Relaxed surfaces of DyOCl (P4/nmm)

Miller indices refer to the conventional cell with roughly a = 3.9 Å, c = 6.6 Å. A slab's termination, or an adsorbate's site, needn't be the most stable one. Unless it was free, the lattice is the bulk crystal's, which may come from another functional.

A (001) slab (4 Cl, 4 Dy and 4 O atoms), relaxed in r2SCAN+rVV10:
12
Lattice="3.8653 0 0 0 3.8653 0 0 0 26.8596" pbc="T T F"
Cl 2.899 2.899 7.566
Dy 0.966 0.966 9.013
O 2.899 0.966 10.126
O 0.966 2.899 10.126
Dy 2.899 2.899 11.242
Cl 0.966 0.966 12.578
Cl 2.899 2.899 14.282
Dy 0.966 0.966 15.617
O 2.899 0.966 16.734
O 0.966 2.899 16.734
Dy 2.899 2.899 17.846
Cl 0.966 0.966 19.293
